Relaxed surfaces of FePGe16Si6O48 (P1)

Miller indices refer to the conventional cell with roughly a = 9.9 Å, b = 9.9 Å, c = 11.2 Å, alpha = 90.0°, beta = 90.0°, gamma = 120.0°. A slab's termination, or an adsorbate's site, needn't be the most stable one. Unless it was free, the lattice is the bulk crystal's, which may come from another functional.

A (01-1) slab (2 Fe, 32 Ge, 96 O, 2 P and 12 Si atoms, net moment 10.9 μB), relaxed in r2SCAN with the first 64 atoms held:
144
Lattice="9.9795 0 0 -4.876 14.1109 0 0 0 27.6521" pbc="T T F"
O 6.014 10.716 11.837
O 3.448 3.645 12.016
Ge 6.501 6.648 12.027
O 0.983 10.608 12.008
Si -0.873 13.713 11.959
Ge 4.022 13.817 11.977
O 8.28 3.521 12.062
Ge 1.503 6.535 12.066
O 3.183 12.305 12.244
O 0.599 5.078 12.337
O 5.542 5.225 12.32
Ge 4.965 9.411 12.345
O -1.762 12.386 12.29
Ge 2.45 2.27 12.391
Si 7.298 2.278 12.463
O 3.158 6.254 12.483
Ge -0.006 9.266 12.472
O 0.62 13.413 12.509
O -4.307 13.564 12.486
O -1.871 6.346 12.622
Ge -3.409 12.094 12.742
O 3.431 0.888 12.762
Si 4.033 4.924 12.821
O 8.225 0.999 12.912
Ge -1.025 4.844 12.945
O 5.916 8.048 12.888
Ge 1.582 12.013 12.858
O 0.936 7.904 12.989
O 1.376 2.548 13.725
O 3.954 9.884 13.672
O 6.412 2.663 13.774
O -1.025 9.681 13.878
O 3.975 4.585 14.407
O -3.514 11.643 14.434
O -1.08 4.434 14.637
O 1.51 11.649 14.56
O 6.031 6.287 15.262
Ge 4.039 9.337 15.339
Ge 1.482 2.125 15.411
O 0.88 5.994 15.367
P -0.919 9.315 15.39
O 3.403 13.202 15.436
O -1.422 13.277 15.432
Ge 6.467 2.233 15.451
O 3.252 7.838 15.565
O -1.777 8.047 15.642
O 0.604 0.648 15.75
O 5.52 0.791 15.725
Si -0.041 4.782 15.849
Ge 4.96 4.99 15.776
O 0.485 9.044 15.827
Si 2.461 11.941 15.844
Ge -2.505 11.973 15.794
O 3.12 1.804 15.888
O 5.712 9.175 15.869
O 8.08 1.921 16.023
Si 4.009 0.484 16.215
Fe 1.571 7.46 16.219
Ge 6.537 7.682 16.163
O -1.514 10.522 16.155
Ge 8.943 0.439 16.295
O 0.844 3.473 16.281
O 5.882 3.616 16.337
O 3.365 10.66 16.25
O 3.526 4.69 7.219
O 1.543 6.279 7.637
O 5.426 12.433 7.962
O 7.831 5.46 8.084
O 0.387 12.388 8.116
O 1.018 1.026 8.481
P 3.882 4.187 8.562
O 5.803 0.837 8.684
O -1.528 7.94 8.719
O 3.549 8.025 8.685
O 5.353 3.828 8.847
O 0.578 3.859 8.78
O -1.971 10.758 8.847
O 3.063 10.67 8.901
O 3.145 2.846 8.997
Ge -1.094 4.323 8.997
Ge 2.51 6.669 9.04
Ge -3.623 11.291 8.996
O 5.494 9.784 9.081
Ge 1.436 11.257 9.056
O 8.061 2.821 9.19
O 0.595 9.738 9.205
Ge -4.527 13.712 9.221
Ge 1.468 2.474 9.333
Si -2.096 6.556 9.326
Si 0.463 13.549 9.315
Si 3.951 9.4 9.417
Fe 6.343 2.371 9.452
Ge -1.086 9.412 9.504
O 3.473 5.286 9.64
O 8.968 0.057 10.243
O -1.062 5.619 10.224
O -3.496 12.622 10.185
O 1.534 12.623 10.193
O 6.592 6.892 10.284
O -0.781 13.886 10.336
O 1.479 7.089 10.407
O 1.374 2.04 11.034
O 3.864 9.131 11.03
O 6.319 1.961 11.227
O -1.221 9.067 11.239
O 3.869 5.46 17.041
O 1.479 12.27 17.1
O -0.965 5.049 17.169
O -3.545 12.166 17.16
O 6.603 7.088 17.774
O 4.036 0.237 17.851
O 6.472 1.663 18.013
O 4.017 14 17.95
O 1.63 7.456 18.088
O 4.044 8.587 18.126
O 0.949 1.613 18.472
Ge 1.382 3.227 18.52
Ge 3.998 4.973 18.708
O 3.057 3.476 18.772
Si -1.072 4.871 18.785
Ge 1.687 11.89 18.778
Ge 5.368 0.623 18.939
O -1.482 8.822 18.864
Ge -3.534 11.953 18.899
Si 2.919 7.715 19.012
Si -0.941 10.26 19.016
O 0.611 10.496 19.058
Ge 6.412 2.997 19.184
O 8.068 3.543 19.249
O 0.481 4.5 19.224
O 5.605 4.543 19.18
O -1.805 11.554 19.216
Ge 7.292 7.498 19.345
O 3.272 11.432 19.26
Ge 4.097 9.864 19.357
O 5.734 10.448 19.445
Ge 9.665 0.548 19.463
O -1.529 6.18 19.567
O 3.42 6.289 19.645
O 1.088 13.26 19.669
O -3.963 13.329 19.804
O 5.397 1.896 20.21
O 2.941 8.829 20.259
O 6.248 7.935 20.56

A (1-10) slab (2 Fe, 32 Ge, 96 O, 2 P and 12 Si atoms, net moment 10 μB), relaxed in r2SCAN with the first 76 atoms held:
144
Lattice="9.9887 0 0 0.0102 11.1886 0 0 0 31.3558" pbc="T T F"
Si 7.723 5.62 11.297
P 7.734 0.042 11.361
Ge 2.751 5.578 11.414
Ge 2.747 11.165 11.368
O 6.799 4.366 11.783
O 6.814 10.072 11.806
O 1.699 4.268 11.89
O 1.712 9.859 11.869
O 8.651 6.151 12.514
O 8.584 0.534 12.558
O 3.758 0.563 12.655
O 3.781 6.136 12.705
O 9.582 3.159 13.042
O 4.49 3.319 12.974
O 4.523 8.909 12.972
O 9.596 8.792 13.055
Si 1.1 3.727 13.292
Ge 6.113 3.86 13.291
Si 1.125 9.316 13.275
Ge 6.126 9.466 13.335
Ge 8.621 7.474 13.636
Ge 8.591 1.906 13.714
Ge 3.617 1.975 13.676
Ge 3.647 7.568 13.697
O 1.969 2.486 13.876
O 6.976 2.472 13.928
O 1.999 8.08 13.863
O 7.005 8.074 13.87
O 1.114 4.973 14.334
O 1.144 10.577 14.304
O 6.25 5.183 14.417
O 6.287 10.83 14.39
O 9.172 1.265 15.211
O 4.252 1.542 15.23
O 9.127 6.882 15.187
O 4.252 7.099 15.259
Ge 0.12 5.519 15.648
Ge 0.161 11.054 15.645
Ge 5.145 0.094 15.663
Ge 5.192 5.694 15.708
O 4.122 9.956 15.966
O 9.118 4.142 16.081
O 4.153 4.333 16.067
O 9.109 9.734 16.079
O 1.207 0.39 16.932
O 6.114 0.588 17.024
O 1.093 6.059 16.969
O 6.162 6.15 17.067
O 1.979 3.132 17.334
O 1.809 8.615 17.351
O 6.911 3.1 17.451
O 6.932 8.668 17.459
Ge 8.542 3.646 17.647
Ge 3.6 3.729 17.601
Ge 8.571 9.179 17.648
Fe 3.511 9.259 17.558
Ge 1.087 1.785 17.955
Si 6.047 1.852 18.034
Si 1.032 7.36 17.961
Si 6.052 7.439 18.079
O 4.533 2.403 18.24
O 9.45 2.282 18.28
O 9.482 7.824 18.255
O 4.556 7.944 18.288
O 8.691 4.986 18.74
O 3.604 5.052 18.722
O 8.706 10.568 18.712
O 3.519 10.754 18.825
O 1.685 6.836 19.358
O 1.742 1.259 19.531
O 6.639 1.334 19.453
O 6.695 6.946 19.492
P 2.634 0.047 19.939
Si 2.624 5.625 19.875
Ge 7.636 11.17 19.946
Ge 7.64 5.583 19.992
O 8.023 4.255 7.427
O 9.826 9.515 7.485
O 3.131 9.8 7.454
O 4.722 3.784 7.684
Ge 1.404 10 7.91
Ge 6.322 4.408 7.982
O 6.104 6.083 8.249
O 6.239 0.42 8.267
O 1.299 0.507 8.31
O 1.264 6.168 8.624
O 2.123 2.996 8.724
O 7.013 8.542 8.669
Ge 8.636 3.713 9.027
Fe 8.675 9.215 8.983
Ge 3.705 3.541 9.145
Ge 3.646 9.219 9.064
Si 1.222 1.773 9.294
O 9.68 2.386 9.315
O 6.861 3.218 9.309
Si 6.173 7.342 9.273
O 1.873 8.824 9.32
Ge 5.972 1.519 9.453
O 4.622 7.871 9.467
Si 1.023 7.278 9.665
O 9.551 7.929 9.95
O 4.447 2.201 10.006
O 3.801 4.958 10.156
O 8.742 5.004 10.177
O 3.882 10.542 10.187
O 8.618 10.749 10.244
O 6.748 6.775 10.7
O 1.688 1.271 10.781
O 6.827 1.244 11.036
O 1.777 6.981 11.117
O 6.578 4.256 20.344
O 1.701 10.085 20.337
O 1.636 4.433 20.461
O 6.544 9.949 20.589
O 3.589 6.175 21.09
O 3.46 0.526 21.173
O 8.719 0.581 21.21
O 4.342 3.22 21.285
O 8.648 6.149 21.323
O 9.283 8.985 21.299
Si 5.822 3.833 21.724
O 6.616 2.229 21.936
O 1.684 7.963 21.923
O 4.529 8.804 21.938
Ge 0.812 9.699 21.853
O 9.357 3.289 21.951
Ge 1.032 3.868 21.986
Si 6.06 9.379 22.024
Ge 3.515 2.001 22.189
Ge 3.456 7.501 22.191
Ge 8.568 7.657 22.193
Ge 8.409 1.904 22.294
O 1.921 2.502 22.617
O 6.963 8.162 22.602
O 5.957 4.697 22.979
O 6.068 10.595 23.096
O 1.056 10.69 23.137
O 1.041 5.121 23.182
Ge 6.131 1.111 23.339
Ge 1.2 6.833 23.33
O 4.48 1.583 23.624
O 9.595 7.448 23.657
O 2.905 7.028 23.835
O 7.802 1.39 23.91

A (101) slab (2 Fe, 32 Ge, 96 O, 2 P and 12 Si atoms, net moment 8 μB), relaxed in r2SCAN with the first 67 atoms held:
144
Lattice="9.8738 0 0 4.9353 14.1562 0 0 0 28.6071" pbc="T T F"
O 6.192 10.934 11.417
O 11.102 10.926 11.357
O 3.629 3.717 11.492
O 10.674 5.614 12.162
Ge 8.718 8.56 12.203
Ge 6.282 1.363 12.325
Ge 1.357 1.474 12.282
O 5.638 5.426 12.332
Si 3.757 8.528 12.33
O 8.092 12.479 12.309
O 13.154 12.587 12.309
O 7.832 7.099 12.544
O 0.441 0.029 12.625
Ge 9.697 4.242 12.605
O 2.843 7.228 12.631
O 10.348 8.251 12.684
Si 7.155 11.211 12.701
Ge 12.137 11.236 12.731
O 7.944 1.076 12.76
O 2.981 1.165 12.839
Ge 4.739 4.021 12.791
O 5.274 8.234 12.816
O 10.399 14.03 12.768
O 10.688 2.894 13.131
Si 11.18 6.889 13.05
O 8.068 9.919 13.066
O 13.113 9.853 13.105
Si 13.724 13.891 13.092
Ge 6.235 6.832 13.166
Ge 8.734 13.82 13.206
O 5.735 2.709 13.324
O 8.6 4.565 13.929
O 6.235 11.527 13.993
O 11.078 11.517 14.082
O 3.751 4.37 14.233
O 11.036 6.496 14.592
O 13.645 13.541 14.678
O 6.213 6.485 14.871
O 8.557 13.435 14.903
O 0.814 1.132 15.596
Ge 8.738 4.207 15.622
O 5.682 0.983 15.719
O 3.336 8.205 15.7
Ge 6.342 11.196 15.704
P 3.825 4.085 15.756
O 8.099 8.076 15.761
Ge 11.281 11.103 15.769
O 7.883 2.718 15.985
O 3.029 2.776 16.045
Si 7.156 6.812 16.148
Fe 12.059 6.83 16.073
O 5.44 9.767 16.085
Ge 14.624 13.918 16.055
O 5.286 3.786 16.172
O 10.38 3.965 16.163
O 10.427 9.628 16.16
O 12.943 10.847 16.182
O 7.974 10.912 16.247
Ge 9.637 13.775 16.225
Ge 1.336 2.488 16.535
O 3.29 5.268 16.498
O 8.06 5.513 16.53
Si 3.895 9.463 16.499
Ge 6.295 2.355 16.564
Ge 8.771 9.409 16.644
O 5.775 12.606 16.551
O 10.683 12.461 16.688
O 8.17 14.128 7.623
O 1.993 0.623 8.132
O 13.077 13.917 8.057
O 5.234 7.14 8.277
O 10.627 10.024 8.692
O 3.245 2.785 8.939
O 8.354 2.826 8.873
Ge 9.373 8.647 8.928
O 5.725 9.842 8.889
O 7.912 5.494 9.076
O 5.265 12.627 9.096
Ge 8.732 13.204 9.076
O 7.858 11.704 9.223
O 10.418 12.848 9.216
P 13.654 13.098 9.206
O 10.315 4.566 9.309
Ge 6.267 6.04 9.259
Fe 7.572 1.251 9.372
O 5.49 4.471 9.378
O 12.905 11.75 9.418
Si 2.501 1.449 9.489
Si 8.736 4.181 9.609
O 2.974 5.643 9.64
Ge 5.159 8.362 9.612
Ge 6.254 11.273 9.715
Ge 11.179 11.302 9.661
Ge 3.858 4.136 9.814
Ge 11.171 5.943 9.869
O 10.739 7.539 9.852
O 3.454 0.342 10.222
O 13.559 14.116 10.358
O 6.247 7.281 10.52
O 6.247 1.678 10.613
O 1.332 1.835 10.551
O 8.626 9.091 10.556
O 3.821 8.741 10.688
O 8.651 3.996 11.238
O 8.554 0.071 17.336
O 6.194 7.082 17.422
O 8.596 13.997 17.588
O 11.229 7.334 17.925
O 3.939 9.238 18.15
O 1.409 1.928 18.167
O 6.378 2.2 18.31
O 8.849 8.926 18.323
O 6.367 10.741 18.328
O 8.708 3.462 18.392
O 3.249 3.751 18.534
Ge 10.522 8.858 18.826
O 11.118 10.471 18.77
Ge 13.702 13.786 19.022
Ge 6.258 6.621 19.116
Ge 5.303 9.613 19.218
Si 8.693 13.738 19.204
Si 7.696 2.468 19.267
O 5.468 13.314 19.315
O 5.385 5.17 19.5
O 7.926 6.258 19.512
Si 6.277 11.922 19.502
O 12.839 12.359 19.491
O 10.237 13.294 19.513
Ge 2.5 2.462 19.621
Ge 11.34 6.486 19.602
Ge 8.679 4.693 19.679
O 7.789 12.464 19.726
O 8.241 1.062 19.845
Si 3.857 4.638 19.769
O 3.398 0.961 19.916
O 3.1 6.115 19.899
O 5.806 8.101 19.935
Ge 11.209 11.886 19.908
O 10.342 5.136 19.981
O 10.794 8.002 20.331
O 7.625 3.535 20.543
O 5.42 10.878 20.5
O 1.016 2.478 20.609
O 3.475 3.568 20.906

A (-111) slab (2 Fe, 32 Ge, 96 O, 2 P and 12 Si atoms, net moment 9.6 μB), relaxed in r2SCAN with the first 64 atoms held:
144
Lattice="9.9887 0 0 -4.8791 14.0945 0 0 0 27.7093" pbc="T T F"
Si 6.132 7.043 11.936
O 4.22 10.072 11.887
O -0.767 10.317 11.932
O 1.699 3.067 12.047
O 6.799 3.21 12.021
Ge 8.591 0.083 12.056
Ge 3.617 0.161 12.067
Si 1.163 7.033 12.077
O 6.909 8.41 12.215
O -0.407 1.486 12.285
O 4.49 1.654 12.328
O 2.043 8.386 12.333
Ge 5.26 11.384 12.346
Si 7.723 4.501 12.398
O 1.969 0.445 12.537
Ge 2.751 4.397 12.465
O 4.592 7.232 12.451
Ge 0.266 11.553 12.499
O 6.976 0.402 12.57
O -0.333 7.307 12.55
O 6.785 5.777 12.725
Si 1.1 1.785 12.83
Ge 3.682 8.677 12.795
Fe -1.379 8.794 12.772
Ge 6.113 1.891 12.91
O 1.805 5.782 12.898
O 4.293 12.758 12.853
O -0.627 12.966 13.037
O -1.338 4.181 13.687
O -3.672 11.016 13.686
O 3.781 4.053 13.83
O 1.235 11.117 13.88
O 1.114 2.139 14.414
O 3.816 9.131 14.484
O 6.25 2.255 14.608
O -1.371 9.21 14.687
O 9.118 0.417 15.295
Ge -3.792 11.5 15.347
O 4.153 0.577 15.4
Ge -1.367 4.548 15.383
O 1.712 7.517 15.432
Ge 3.647 4.586 15.488
O 6.814 7.724 15.512
Si 1.168 11.505 15.451
O -0.393 5.948 15.723
O 4.523 6.092 15.729
O -2.901 12.947 15.674
O 2.032 12.851 15.747
Ge 0.12 1.773 15.79
Ge 2.747 8.858 15.83
Ge 5.192 1.876 15.943
O 1.999 4.892 15.932
O 7.005 4.882 15.934
P -2.245 8.914 15.864
O 4.571 11.697 15.907
O -0.346 11.817 15.95
Si 1.125 6.23 16.217
Ge 3.663 13.164 16.236
Ge -1.279 13.258 16.249
O -0.862 3.135 16.253
O -3.137 10.124 16.277
O 1.76 10.231 16.262
O 4.252 3.264 16.442
Ge 6.126 6.312 16.356
O 1.556 1.708 7.404
O 2.792 0.964 7.786
O 4.744 8.259 7.87
O 8.623 0.61 7.968
O 1.983 8.001 8.097
O -0.386 6.078 8.53
O 4.239 5.584 8.555
O -3.298 12.561 8.627
O 2.191 10.466 8.734
Si 1.151 2.46 8.839
Ge 3.513 9.291 8.757
O 1.784 13.317 8.832
O -0.286 3.187 8.918
O 7.308 4.315 8.924
O 4.734 10.694 8.991
P 7.853 0.204 9.127
O 2.181 3.682 9.101
Ge 0.766 7.362 9.095
Ge 4.784 7.122 9.228
O -0.3 11.441 9.223
Ge -2.604 14.05 9.198
O 4.86 2.881 9.363
Ge -0.98 4.714 9.408
Ge 3.731 4.253 9.515
O -2.712 10.058 9.469
Si -3.849 11.257 9.46
Ge 1.405 11.745 9.538
Ge 6.523 3.002 9.662
O -0.392 8.529 9.814
O 1.223 1.204 9.886
O 7.123 1.42 9.905
Ge -1.071 10.077 9.959
O 3.708 8.189 10.161
O 6.108 6.699 10.317
O 3.743 13.673 10.338
O -1.285 13.819 10.36
O 1.301 6.517 10.535
O -3.777 11.849 10.99
O -1.261 4.724 11.138
O 3.887 4.683 11.185
O 1.489 11.876 11.282
O 1.229 1.438 17.058
O 3.804 8.446 17.126
O -1.392 8.637 17.116
O 6.264 1.473 17.271
O 1.005 6.535 17.836
O 3.75 13.721 17.839
O -1.386 5.04 17.988
O 6.299 6.931 17.955
O -1.328 13.456 17.986
O -3.761 12.409 18.059
Si 1.212 1.943 18.625
Fe 3.896 3.443 18.739
O 4.493 5.1 18.681
O 2.085 3.267 18.78
Ge 3.846 8.806 18.843
Si 6.335 1.69 18.942
Ge -0.358 6.171 18.908
Ge -1.613 9.113 18.856
O -0.308 10.35 18.948
Si -2.665 13.28 18.943
O 4.423 10.429 18.996
Si 1.26 10.471 18.967
O 1.86 11.911 19.019
O -0.319 2.256 19.064
Ge -1.236 3.727 19.193
O 2.081 9.155 19.17
O 7.158 3.059 19.332
O 1.775 0.665 19.428
O 4.815 1.983 19.361
O -3.108 9.745 19.352
Ge 3.162 13.148 19.375
Ge 5.831 11.378 19.478
Ge 5.623 6.229 19.568
O -0.99 7.659 19.6
O 6.995 0.419 19.74
O 4.375 7.592 19.893
O -0.33 4.927 20.205
O -2.726 12.268 20.239
O 4.487 12.575 20.311
